Relaxed point defects in SnTaO3 (C2)

Each is one defect in a periodic cell, named by the atoms that it adds and removes. Nearby atoms may have rearranged, and its site needn't be the most stable one. Unless it was free, the lattice is the bulk crystal's, which may come from another functional.

One interstitial Cu atom (CuO36Sn12Ta12, charge +1), loosely relaxed in r2SCAN:
61
Lattice="6.9173 0 -6.8711 6.3394 -4.5923 6.8472 -5.3027 -9.1845 0.0096" pbc="T T T"
Sn 6.924 -0.015 -6.835
O 1.837 -8.979 -4.601
O 1.348 -6.18 -4.559
O 4.512 -8.042 -4.528
O 4.504 -4.364 -4.51
O 7.137 -3.448 -4.494
O 4.007 -1.614 -4.544
Ta 3.446 -9.213 -3.427
Ta 0.804 -7.707 -3.413
Ta 6.098 -7.745 -3.423
Ta 0.8 -4.61 -3.414
Ta 6.108 -4.641 -3.379
Ta 3.454 -3.133 -3.363
Ta 8.746 -3.132 -3.428
Ta 3.466 -0.021 -3.443
O 10.348 -3.467 -2.357
O 2.895 -10.792 -2.283
O 5.057 -9 -2.252
O 7.683 -8.081 -2.318
O 2.386 -8.044 -2.32
O 0.269 -6.189 -2.265
O 5.572 -6.228 -2.254
O -0.241 -8.961 -2.248
O 2.41 -4.391 -2.222
O 7.733 -4.408 -2.242
O 2.958 -1.585 -2.247
O 5.043 -3.497 -2.15
Sn 2.605 -10.765 -0.009
Sn 7.958 -10.777 -0.018
Sn 5.281 -9.304 0.003
Sn 10.567 -9.185 -0.018
Sn -0.009 -9.146 0.015
Sn 5.301 -6.3 0.004
Sn 10.623 -6.157 0.012
Sn -0.049 -6.128 0.024
Sn 2.594 -4.628 0.024
Sn 7.963 -4.645 -0.013
Sn 2.675 -1.554 0.022
Cu 5.226 -3.625 0.062
O 8.18 -4.423 2.227
O 5.519 -3.523 2.161
O 5.557 -12.625 2.317
O -2.918 -10.796 2.313
O 2.313 -10.819 2.251
O 0.21 -8.991 2.267
O 5.535 -8.996 2.25
O 2.894 -8.103 2.324
O -0.275 -6.191 2.332
O 4.997 -6.245 2.27
O 2.834 -4.413 2.255
O 8.216 -7.996 2.377
Ta 1.824 -12.359 3.385
Ta 1.817 -9.25 3.443
Ta 4.467 -7.764 3.428
Ta 4.452 -4.667 3.399
O 3.398 -12.625 4.488
O 6.052 -8.06 4.541
O 3.918 -6.216 4.549
O 6.07 -4.402 4.511
O 1.278 -10.838 4.552
O 3.436 -9.024 4.614

One interstitial Cu atom (CuO36Sn12Ta12, charge +3), loosely relaxed in r2SCAN:
61
Lattice="6.9173 0 -6.8711 6.3394 -4.5923 6.8472 -5.3027 -9.1845 0.0096" pbc="T T T"
O 1.868 -8.973 -4.604
O 4.592 -8.18 -4.615
O 1.399 -6.216 -4.555
O 7.162 -3.622 -4.638
O 3.906 -1.529 -4.614
O 4.475 -4.291 -4.453
Ta 8.784 -3.175 -3.488
Ta 3.313 -3.043 -3.528
Ta 3.463 -9.242 -3.419
Ta 0.838 -7.72 -3.365
Ta 6.102 -7.681 -3.435
Ta 0.792 -4.691 -3.341
Ta 6.02 -4.55 -3.25
O 7.718 -7.939 -2.419
O 2.988 -10.82 -2.306
O -0.152 -9.208 -2.343
O 2.423 -8.085 -2.3
O 5.49 -6.125 -2.263
O 2.46 -4.371 -2.276
O 10.308 -3.502 -2.349
O 2.837 -1.557 -2.297
O 5.076 -8.911 -2.245
O 0.314 -6.237 -2.249
O 7.649 -4.279 -2.225
O 5.089 -3.097 -2.232
Sn 0.221 -10.614 -0.856
Sn 2.274 -1.686 -0.17
Sn 10.407 -9.042 -0.088
Sn 10.563 -6.109 -0.06
Sn 7.824 -13.742 0.029
Sn 7.923 -10.752 0.046
Sn 5.391 -9.159 0.021
Sn 2.815 -4.579 -0.045
Sn 3.008 -10.969 0.059
Sn 5.372 -6.21 0.111
Sn 8.004 -4.686 0.069
Sn -0.007 -5.077 0.489
Cu -1.154 -9.719 1.044
O 2.353 -10.784 2.22
O 2.906 -4.422 2.232
O 0.177 -8.979 2.255
O 5.552 -9.021 2.292
O 2.954 -8.056 2.306
O 8.114 -8.011 2.308
O 5.071 -6.225 2.299
O -0.352 -6.1 2.337
O 8.146 -4.374 2.251
O 5.542 -3.455 2.305
O 2.362 -1.654 2.255
O 5.531 -12.525 2.414
Ta 1.811 -9.186 3.34
Ta 4.453 -13.728 3.415
Ta 1.802 -12.27 3.45
Ta 4.512 -4.643 3.418
Ta 4.509 -7.767 3.455
O 3.406 -12.588 4.53
O 1.279 -10.729 4.539
O 3.419 -8.979 4.611
O 6.076 -8.099 4.602
O 3.99 -6.216 4.58
O 6.084 -4.346 4.614

One interstitial Cu atom (CuO36Sn12Ta12, charge +2, atomic moments summing to 0.7 μB), loosely relaxed in r2SCAN:
61
Lattice="6.9173 0 -6.8711 6.3394 -4.5923 6.8472 -5.3027 -9.1845 0.0096" pbc="T T T"
O 4.514 -8.251 -4.681
O 1.818 -8.875 -4.625
O 7.052 -3.602 -4.649
O 1.342 -6.048 -4.534
O 4.084 -1.652 -4.439
O 4.442 -4.358 -4.337
Ta 8.69 -3.173 -3.737
Ta 6.078 -7.847 -3.465
Ta 0.788 -7.607 -3.477
Ta 3.341 -9.258 -3.371
Ta 6.09 -4.729 -3.369
Ta 3.512 -0.045 -3.406
Ta 0.779 -4.524 -3.301
Ta 3.489 -3.114 -3.098
O 10.303 -3.388 -2.647
O 2.798 -10.873 -2.465
O 7.79 -4.429 -2.383
O 4.975 -9.033 -2.301
O -0.191 -8.887 -2.255
O 7.633 -8.143 -2.346
O 2.375 -7.996 -2.324
O 5.564 -6.321 -2.277
O 0.272 -6.145 -2.237
O 3.083 -1.512 -2.11
O 2.392 -4.361 -1.967
O 5.132 -3.575 -1.986
Sn 0.252 -9.076 -0.08
Sn 8.147 -4.661 -0.123
Sn 7.787 -13.567 -0.014
Sn 2.632 -10.839 -0.019
Sn 7.893 -10.636 -0.046
Sn 10.53 -9.193 -0.007
Sn 5.521 -6.368 -0.007
Sn -0.173 -6.191 0.015
Sn 2.67 -5.449 -0.038
Cu 5.601 -3.578 -0.014
Sn 5.257 -9.292 0.069
Sn 10.703 -6.211 0.168
Sn -2.603 -9.588 0.328
O 2.87 -4.383 1.937
O 5.618 -3.535 2.018
O 2.231 -1.577 2.09
O 2.366 -10.82 2.205
O 0.235 -9.037 2.231
O 4.997 -6.244 2.186
O 8.264 -4.429 2.207
O 5.562 -12.599 2.308
O 5.561 -8.941 2.3
O 2.896 -8.092 2.3
O -0.359 -6.278 2.311
O 8.246 -7.881 2.633
Ta 4.462 -4.623 3.249
Ta 1.875 -12.379 3.332
Ta 1.832 -9.269 3.412
Ta 4.439 -7.697 3.442
O 3.894 -6.107 4.445
O 6.028 -4.355 4.421
O 3.401 -12.649 4.502
O 1.333 -10.853 4.512
O 3.402 -8.955 4.628
O 5.983 -7.997 4.606
